Relaxed surfaces of Bi8IrIn3SbTa3O28 (P1)

Miller indices refer to the conventional cell with roughly a = 7.6 Å, b = 7.7 Å, c = 10.7 Å, alpha = 90.0°, beta = 90.4°, gamma = 89.9°. A slab's termination, or an adsorbate's site, needn't be the most stable one. Unless it was free, the lattice is the bulk crystal's, which may come from another functional.

A (-112) slab (24 Bi, 9 In, 3 Ir, 84 O, 3 Sb and 9 Ta atoms), relaxed in r2SCAN with the first 52 atoms held:
132
Lattice="10.7566 0 0 -0.149 15.1748 0 0 0 26.3658" pbc="T T F"
O 1.296 2.187 11.288
O 1.161 9.65 11.264
O 1.322 5.206 11.447
O 3.871 1.367 11.492
O 3.934 5.808 11.541
O 3.774 8.913 11.503
O 1.296 12.613 11.541
O 3.888 13.519 11.547
Bi 0.15 7.637 11.644
Bi 0.192 0.231 11.696
Sb 0.056 3.676 11.84
In 5.414 7.416 11.775
In 5.379 15.033 11.762
Bi 5.767 3.695 11.918
Ta -0.073 11.113 11.923
Bi 5.738 11.155 11.889
O 6.685 1.621 12.106
O 9.659 2.142 12.241
O 6.636 9.159 12.176
O 6.784 5.849 12.258
O 9.438 9.733 12.344
O 6.691 13.382 12.271
O 9.478 5.052 12.405
O 9.342 12.496 12.438
Bi 2.61 13.026 13.235
Bi 2.672 5.433 13.334
O 1.643 7.424 13.269
O 1.627 15.031 13.269
O 4.36 3.628 13.529
Bi 2.989 9.178 13.527
O 4.277 11.139 13.451
Bi 3.163 1.547 13.553
O 0.948 3.718 13.584
O 0.801 11.164 13.634
Ta 8.045 13.195 13.648
O 8.642 14.94 13.598
In 8.085 1.794 13.686
Ta 8.14 5.673 13.666
O 8.613 7.455 13.683
Ir 7.981 9.353 13.731
O 4.722 0.057 13.837
O 7.146 3.788 13.768
O 4.571 7.626 13.841
O 7.099 11.223 13.765
O 6.631 5.985 15.102
O 6.497 13.448 15.078
O 9.206 5.165 15.306
O 6.658 9.004 15.261
O 9.11 12.711 15.316
O 6.781 1.236 15.355
O 9.372 2.143 15.361
O 9.269 9.607 15.355
O 6.133 6.023 7.126
O 9.312 10.055 7.46
O 6.477 8.896 7.649
O 9.452 2.111 7.795
O 6.424 1.837 7.909
Bi 5.295 4.108 7.889
O 9.558 5.464 7.87
Bi 0.294 7.061 7.947
O 9.305 13.22 7.936
Sb 5.431 15.154 7.922
Bi 4.873 11.398 8.048
Bi 0.055 14.855 8.089
In 0.025 3.636 8.175
Ta 5.476 7.393 8.222
In -0.076 11.395 8.164
O 1.247 12.978 8.286
O 1.58 2.284 8.427
O 1.403 5.267 8.451
O 3.874 8.514 8.535
O 1.392 9.859 8.537
O 4.295 13.344 8.525
O 4.032 0.903 8.741
O 4.155 5.861 8.695
Bi 8.066 9.583 9.002
O 6.74 11.504 9.018
O 6.951 4.12 9.214
Bi 8.017 1.941 9.325
O 9.782 7.647 9.526
O 6.434 14.874 9.634
O 3.606 11.017 9.739
Ta 2.782 1.828 9.793
O 3.562 3.621 9.844
Bi 8.452 5.62 9.769
O 6.372 7.25 9.829
Ta 2.63 9.264 9.769
Bi 8.228 13.208 9.789
O 9.511 15.126 9.786
In 2.631 13.222 9.866
Ir 2.71 5.498 9.956
O 1.81 7.37 9.98
O 1.548 15.158 9.957
O 9.91 3.884 10.106
O 9.84 11.391 10.106
Bi 10.581 0.114 15.423
In 0.053 3.736 15.571
Bi 5.665 4.027 15.563
In -0.088 11.206 15.646
Bi 5.54 11.187 15.583
O 1.43 5.324 15.663
Bi 0.328 7.511 15.794
Sb 5.482 7.475 15.772
Ta 5.453 14.93 15.775
O 1.327 1.873 15.941
O 4.158 1.329 16.117
O 4.389 5.909 16.299
O 4.246 8.969 16.262
O 1.017 9.566 16.319
O 0.835 13.152 16.43
O 2.925 11.356 16.686
O 4.221 13.634 16.65
O 7.189 3.694 16.987
O 6.997 11.179 17.095
Ir 2.497 13.233 17.098
O 9.317 15.083 17.097
Bi 7.986 1.592 17.234
Ta 2.699 1.686 17.176
In 2.623 5.465 17.301
O 9.669 7.351 17.304
O 2.028 7.474 17.306
Bi 8.202 9.136 17.284
Ta 2.684 9.474 17.343
O 6.549 7.565 17.367
O 6.258 15.111 17.439
Bi 8.674 5.3 17.519
Bi 8.414 12.764 17.467
O 10.256 3.978 17.587
O 9.781 11.26 17.593
O 2.911 3.448 17.879
O 2.21 15.173 17.857
O 2.821 9.651 19.063

A (11-1) slab (24 Bi, 9 In, 3 Ir, 84 O, 3 Sb and 9 Ta atoms), relaxed in r2SCAN with the first 52 atoms held:
132
Lattice="10.7659 0 0 -5.2835 11.9937 0 0 0 29.0746" pbc="T T F"
O -1.158 11.002 11.705
O 1.593 11.69 11.743
Bi 0.278 3.585 11.947
O 1.872 5.082 11.982
O 6.18 5.285 12.348
O -4.089 10.845 12.271
O -1.164 5.457 12.369
Bi 3.108 1.249 12.625
O 4.098 11.365 12.553
O 6.89 2.53 12.736
Ta 8.08 1.122 12.755
Sb 5.391 7.027 12.781
O 3.967 3.193 13.082
Bi -0.058 7.138 13.098
O 4.6 8.812 13.319
O -1.811 8.748 13.452
O 1.747 9.22 13.5
O 9.441 2.013 13.75
O 1.142 3.146 13.895
Bi 7.925 4.982 13.921
Ir 5.448 10.584 13.911
In 2.758 4.684 14.02
O 4.133 6.351 14.122
O 6.843 6.975 14.177
Bi 0.336 10.773 14.247
O 7.248 0.234 14.389
O 1.279 6.104 14.621
O 0.692 0.353 14.659
O 4.301 0.648 14.771
O -1.424 6.642 14.894
O -3.939 9.685 15.049
Bi 3.113 8.366 15.058
Ta 0.027 2.05 15.215
Ta -2.673 8.349 15.169
O 4.129 10.294 15.504
Bi 5.407 2.29 15.58
O -0.75 3.854 15.858
O 3.573 3.891 15.868
O 7.087 4.454 15.957
O -1.331 9.341 16.16
O 1.222 10.286 16.243
In 0.049 5.839 16.325
Bi 2.679 0.108 16.4
In 2.841 11.827 16.408
O 9.551 1.392 16.527
O 1.536 2.079 16.565
Bi 5.704 5.968 16.768
O 7.297 7.465 16.803
O 6.62 1.234 17.093
O 0.84 7.668 17.17
O 4.262 7.84 17.191
O 4.041 1.754 17.375
O -3.194 11.662 7.067
O 0.732 2.902 7.237
O 3.787 2.759 7.625
Sb 0.004 4.667 7.695
O -1.291 9.078 7.835
O 1.275 8.368 7.858
Bi 2.764 11.293 8.041
O 9.183 0.987 8.055
Bi 2.115 1.775 8.263
Bi 4.994 4.354 8.309
Ta -2.387 10.52 8.256
O -0.765 6.575 8.635
O 3.651 6.471 8.748
O -1.488 4.087 8.898
O 6.636 6.471 8.861
O -1.247 11.749 9.02
O 6.705 0.525 9.133
Ir 0.061 8.243 9.12
In 8.145 2.302 9.244
O 1.323 4.782 9.225
Bi 5.265 7.883 9.506
O -3.582 10.081 9.626
O 6.522 3.517 9.686
O 3.817 10.529 9.712
Bi -2.353 6.032 10.015
O 0.728 9.925 9.986
O 3.955 4.335 10.175
Ta 2.553 5.831 10.205
O 1.376 7.39 10.383
Ta 0.077 11.792 10.466
O -1.357 8.113 10.556
Bi 5.45 11.901 10.762
O 4.688 1.495 11.094
O 8.971 1.57 11.071
O 1.454 1.815 11.246
O 4.058 7.011 11.269
O 6.557 7.892 11.433
In 5.386 3.497 11.528
Bi 2.605 9.638 11.453
In -2.654 9.449 11.608
Bi 8.486 3.515 17.412
Ta 2.693 3.522 17.579
O 1.511 4.93 17.562
Sb 0.057 9.389 17.581
Bi 5.31 9.588 17.838
O -0.782 11.223 18.036
O -1.297 5.502 18.07
O 3.591 11.015 18.199
O -3.638 11.604 18.403
O 4.108 4.392 18.534
Ir 5.436 0.945 18.674
O 6.583 5.523 18.667
In -2.73 7.156 18.925
O -1.25 8.775 18.933
Bi 2.978 7.143 19.06
O 1.279 9.533 19.13
O 1.855 2.722 19.187
O 6.172 2.704 19.387
Bi 0.126 1.072 19.492
O 6.704 8.714 19.488
O 3.953 9.012 19.719
O 6.942 0.275 19.812
O 9.308 2.996 19.941
Bi -2.381 10.825 19.899
Bi -0.287 5.17 19.989
Ta 5.344 4.635 20.148
Ta 2.863 10.78 20.082
O 4.244 0.573 20.233
O 4.615 6.379 20.448
O 1.263 6.96 20.512
O -1.617 6.559 20.618
In 3.001 2.115 20.815
O 4.229 11.811 20.802
Bi 0.306 8.733 20.942
O 1.536 0.682 21.044
Bi 7.572 2.37 20.987
O 6.868 4.412 21.21
O 4.141 3.67 21.267
In 5.535 8.334 21.348
O 2.049 9.866 21.54

A (1-10) slab (16 Bi, 6 In, 2 Ir, 56 O, 2 Sb and 6 Ta atoms), relaxed in r2SCAN with the first 39 atoms held:
88
Lattice="10.7566 0 0 -0.0634 10.7522 0 0 0 26.6453" pbc="T T F"
In 0.107 2.489 11.339
In 5.414 7.835 11.327
Ta 8.14 5.265 11.424
Bi 0.15 8.084 11.392
Ta 2.709 10.608 11.365
Bi 5.528 2.799 11.558
O 9.206 3.744 12.219
O 3.774 9.083 12.198
O 7.112 1.419 12.4
O 1.643 6.78 12.386
O 3.37 1.121 12.567
O 1.161 9.772 12.552
O 6.631 4.466 12.657
O 8.613 6.509 12.7
O 1.264 3.488 12.833
O 6.636 8.779 12.846
O 10.058 1.157 12.942
O 4.571 6.517 12.933
O 4.238 3.758 13.298
O 9.438 9.065 13.372
Bi 8.499 2.409 13.8
Bi 2.989 7.834 13.813
In 2.664 2.488 14.069
Sb 5.392 5.124 14.103
Ir 7.981 7.812 14.08
Ta 10.684 10.336 14.054
Bi 5.738 10.389 14.061
Bi 0.346 5.083 14.171
O 1.36 0.911 14.849
O 6.658 6.481 14.911
O 4.277 9.27 15.15
O 9.696 3.892 15.259
O 0.801 9.158 15.296
O 9.406 0.193 15.399
O 6.284 3.916 15.361
O 9.269 6.839 15.405
O 7.099 9.106 15.431
O 3.951 1.546 15.497
O 4.057 5.693 15.478
O 6.607 3.601 7.587
O 1.519 9 7.717
O 4.318 9.033 7.985
O 9.757 3.23 8.096
O 6.63 0.733 8.289
Sb 10.63 4.861 8.579
In 7.93 2.486 8.663
Bi 0.388 10.618 8.715
Bi 5.844 5.083 8.786
Ir 2.711 8.074 8.861
Ta 5.32 10.305 8.922
O 1.453 6.812 9.609
O 4.019 7.041 9.897
O 9.844 9.501 9.891
O 4.098 0.364 10.024
O 0.98 3.982 9.994
O 4.391 4.111 10.011
O 9.434 5.55 10.048
O 9.16 1.457 10.137
O 1.799 9.208 10.109
O 7.128 3.796 10.238
O 6.337 9.412 10.168
O 1.342 0.912 10.533
O 6.771 6.386 10.627
Bi 2.628 5.292 10.893
Bi 8.306 10.581 11.232
O 1.698 3.828 15.527
O 6.736 0.895 15.914
O 1.365 6.379 16.002
Bi 2.693 0.127 16.394
Bi 8.118 5.422 16.531
In 5.453 2.452 16.604
In 10.7 7.777 16.615
Ta 8.192 0.004 16.9
Bi 5.612 8.253 16.926
Ta 2.845 5.488 16.984
Bi 0.37 3.112 17.111
O 4.164 3.977 17.585
O 9.487 9.253 17.587
O 1.876 1.685 17.756
O 7.032 6.883 17.806
O 8.685 1.379 17.894
O 3.393 6.877 17.95
O 9.678 6.534 18.034
O 6.943 9.583 18.067
O 4.668 1.36 18.214
O 1.644 4.443 18.19
Bi 3.323 2.693 19.015
Bi 8.446 8.015 18.961

A (1-11) slab (24 Bi, 9 In, 3 Ir, 84 O, 3 Sb and 9 Ta atoms), relaxed in r2SCAN with the first 70 atoms held:
132
Lattice="10.7566 0 0 5.3577 12.0499 0 0 0 30.9067" pbc="T T F"
O 4.571 3.921 11.786
Bi 8.031 8.62 11.92
O 9.309 10.378 11.859
O 12.112 9.647 11.955
Sb 5.392 2.152 12.21
Ta 13.466 8.282 12.21
Bi 11.103 2.085 12.253
O 3.774 6.545 12.274
O 9.696 0.533 12.695
O 6.636 5.983 12.719
O 6.284 0.509 12.797
O 1.725 0.356 12.921
O 11.918 7.003 12.899
Bi 2.989 4.706 13.161
O 9.438 6.004 13.317
Ir 7.981 4.567 13.391
In 10.8 10.649 13.364
O 6.658 3.005 13.54
O 4.057 2.047 13.695
Bi 5.464 10.828 13.697
O 7.048 9.217 13.835
O 14.064 8.876 13.851
O 9.269 3.105 14.141
O 9.994 8.741 14.203
Bi 8.008 1.285 14.347
O 1.363 2.437 14.405
Ta 10.684 6.837 14.495
Bi 5.738 6.881 14.525
Ta 2.718 1.044 14.679
O 9.143 11.379 14.712
O 4.277 5.393 14.999
O 11.558 5.228 15.08
O 11.957 10.875 15.146
O 7.099 5.122 15.177
O 6.568 11.829 15.426
Bi 8.435 9.478 15.529
In 10.749 3.387 15.741
O 14.931 10.91 15.683
O 12.053 7.669 15.799
In 13.357 9.429 15.805
Bi 5.485 3.581 15.91
O 9.342 6.781 15.97
O 6.978 1.971 16.217
O 3.192 1.588 16.377
O 9.906 1.491 16.589
Bi 13.367 6.19 16.723
O 3.888 7.948 16.662
O 6.691 7.217 16.758
Ta 8.045 5.852 17.013
Sb 5.328 11.772 17.013
O 9.11 4.115 17.077
Bi 11.039 11.704 17.056
O 11.972 3.553 17.522
O 9.632 10.153 17.498
O 6.22 10.129 17.6
O 6.497 4.573 17.702
O 12.419 9.976 17.724
Bi 8.325 2.276 17.964
O 4.017 3.574 18.12
Ir 2.56 2.137 18.194
In 5.379 8.219 18.167
O 1.237 0.575 18.343
Bi 10.8 8.398 18.5
O 14.75 11.667 18.498
O 12.384 6.787 18.638
O 8.642 6.446 18.654
O 3.848 0.674 18.944
O 4.573 6.311 19.006
O 6.698 0.007 19.208
Bi 7.944 10.905 19.15
O 1.264 2.427 7.817
Bi 5.811 4.786 7.817
O 4.404 3.312 8.08
O 12.287 8.28 8.055
O 7.176 2.945 8.18
O 4.327 8.481 8.529
Ir 13.581 7.106 8.741
In 10.917 1.087 8.777
Bi 5.709 1.414 8.811
O 12.355 5.623 8.944
O 12.4 11.792 9.012
Bi 2.452 3.512 9.247
O 9.715 4.488 9.178
O 4.295 5.837 9.15
O 15.53 11.265 9.307
O 6.824 4.97 9.682
Bi 11.165 9.269 9.705
Ta 8.275 3.561 9.827
O 9.231 1.774 9.852
Ta 5.25 9.36 9.886
O 12.728 7.726 10.348
O 9.808 7.812 10.295
O 1.445 1.312 10.405
O 7.005 10.16 10.53
O 6.082 7.813 10.587
Bi 13.702 11.964 10.611
O 6.678 2.204 10.664
Bi 10.811 5.786 10.722
O 4.289 1.245 10.834
In 5.43 5.829 11.013
In 8.105 11.907 11.13
O 14.779 9.476 11.283
O 12.363 4.211 11.471
O 8.627 4.026 11.606
Bi 11.056 4.542 19.348
Ta 5.267 4.39 19.364
O 14.44 8.936 19.451
Ta 13.477 10.687 19.581
O 6.647 8.592 19.784
O 1.608 2.669 19.908
O 6.237 2.802 19.916
O 9.456 3.233 20.225
Bi 13.813 7.066 20.276
O 11.947 9.337 20.287
In 5.289 1.03 20.394
O 6.712 5.303 20.468
In 7.872 7.191 20.482
O 9.432 8.781 20.468
Bi 10.985 1.205 20.745
O 4.032 4.39 20.8
O 7.155 11.759 21.121
O 12.17 4.973 21.176
O 13.879 11.298 21.197
Bi 8.06 4.163 21.62
O 10.058 11.356 21.61
O 8.992 5.977 21.718
O 3.936 1.914 21.816
Sb 10.667 9.487 21.793
Ta 2.588 3.615 21.889
O 1.338 2.026 22.449
Bi 2.899 0.404 22.754
O 2.944 4.202 23.484
